Relaxed crystal structures

KAuBr2 (Pnma), relaxed in r2SCAN+rVV10:
{"group": "Pnma", "cell": {"a": 9.564, "b": 6.067, "c": 8.377}, "sites": [["K", "4c", 0.8409, 0.25, 0.4782], ["Au", "4c", 0.3763, 0.25, 0.5324], ["Br", "4c", 0.1754, 0.25, 0.355], ["Br", "4c", 0.567, 0.25, 0.7201]]}

KAuBr2 (P21/c), relaxed in r2SCAN+rVV10:
{"group": "P2_1/n", "cell": {"a": 8.38, "b": 9.513, "c": 6.194, "beta": 97.89}, "sites": [["K", "4e", 0.4792, 0.8381, 0.2092], ["Au", "4e", 0.5307, 0.3742, 0.2774], ["Br", "4e", 0.3543, 0.1718, 0.2732], ["Br", "4e", 0.7173, 0.5645, 0.254]]}

K2HgBr4 (P21), relaxed in r2SCAN+rVV10:
{"group": "P2_1", "cell": {"a": 7.538, "b": 7.588, "c": 8.713, "beta": 107.61}, "sites": [["K", "2a", 0.241, 0.2629, 0.5596], ["K", "2a", 0.2209, 0.252, 0.0591], ["Hg", "2a", 0.7579, 0.228, 0.19], ["Br", "2a", 0.0298, 0.9781, 0.2623], ["Br", "2a", 0.9847, 0.4968, 0.2483], ["Br", "2a", 0.5546, 0.1437, 0.897], ["Br", "2a", 0.5665, 0.1712, 0.3911]]}

K2HgBr4 (P21/m), relaxed in r2SCAN+rVV10:
{"group": "P2_1/m", "cell": {"a": 7.508, "b": 7.464, "c": 8.872, "beta": 107.47}, "sites": [["K", "2e", 0.2324, 0.25, 0.5552], ["K", "2e", 0.2261, 0.25, 0.0603], ["Hg", "2e", 0.7568, 0.25, 0.1895], ["Br", "4f", 0.0095, 0.9884, 0.253], ["Br", "2e", 0.563, 0.25, 0.8912], ["Br", "2e", 0.5732, 0.25, 0.3959]]}

K2HgIBr3 (P21), relaxed in r2SCAN+rVV10:
{"group": "P2_1", "cell": {"a": 7.609, "b": 7.603, "c": 8.902, "beta": 105.76}, "sites": [["K", "2a", 0.2186, 0.2629, 0.5418], ["K", "2a", 0.2099, 0.2393, 0.0574], ["Hg", "2a", 0.7432, 0.2201, 0.1885], ["Br", "2a", 0.0177, 0.9758, 0.2589], ["Br", "2a", 0.9726, 0.4907, 0.2492], ["I", "2a", 0.5759, 0.1728, 0.8764], ["Br", "2a", 0.5577, 0.1664, 0.391]]}

KTlBr2 (Amm2), relaxed in r2SCAN+rVV10:
{"group": "Amm2", "cell": {"a": 5.1, "b": 4.203, "c": 12.199}, "sites": [["K", "2a", 0, 0, 0.384], ["Br", "2a", 0, 0, 0.1166], ["Tl", "2b", 0.5, 0, 0.6098], ["Br", "2b", 0.5, 0, 0.8621]]}

K2HgBr4 (Pbam), relaxed in r2SCAN+rVV10:
{"group": "Pbam", "cell": {"a": 8.113, "b": 12.317, "c": 4.581}, "sites": [["Hg", "2a", 0, 0, 0], ["K", "4h", 0.093, 0.3212, 0.5], ["Br", "4h", 0.2296, 0.0603, 0.5], ["Br", "4g", 0.3787, 0.305, 0]]}

K2HgIBr3 (P21), relaxed in r2SCAN+rVV10:
{"group": "P2_1", "cell": {"a": 7.609, "b": 7.925, "c": 8.884, "beta": 107.5}, "sites": [["K", "2a", 0.276, 0.2715, 0.5747], ["K", "2a", 0.2276, 0.258, 0.0593], ["Hg", "2a", 0.7702, 0.2301, 0.1945], ["Br", "2a", 0.0283, 0.9823, 0.2601], ["I", "2a", 0.9942, 0.5072, 0.2614], ["Br", "2a", 0.5577, 0.1363, 0.9112], ["Br", "2a", 0.5594, 0.1657, 0.3785]]}

K4Hg2I3Br5 (P1), relaxed in r2SCAN+rVV10:
{"group": "P1", "cell": {"a": 7.676, "b": 7.793, "c": 8.948, "alpha": 90.86, "beta": 105.39, "gamma": 90.35}, "sites": [["K", "1a", 0.236, 0.263, 0.551], ["K", "1a", 0.7686, 0.802, 0.4551], ["K", "1a", 0.2188, 0.2456, 0.0504], ["K", "1a", 0.7936, 0.7614, 0.9334], ["Hg", "1a", 0.755, 0.2473, 0.1881], ["Hg", "1a", 0.2562, 0.7219, 0.8063], ["Br", "1a", 0.0181, 0.9976, 0.2553], ["Br", "1a", 0.986, 0.4855, 0.7385], ["I", "1a", 0.9938, 0.5199, 0.2585], ["Br", "1a", 0.0415, 0.9953, 0.7498], ["I", "1a", 0.5847, 0.1752, 0.8787], ["I", "1a", 0.4369, 0.6783, 0.1133], ["Br", "1a", 0.5513, 0.1757, 0.3747], ["Br", "1a", 0.4533, 0.6682, 0.6121]]}
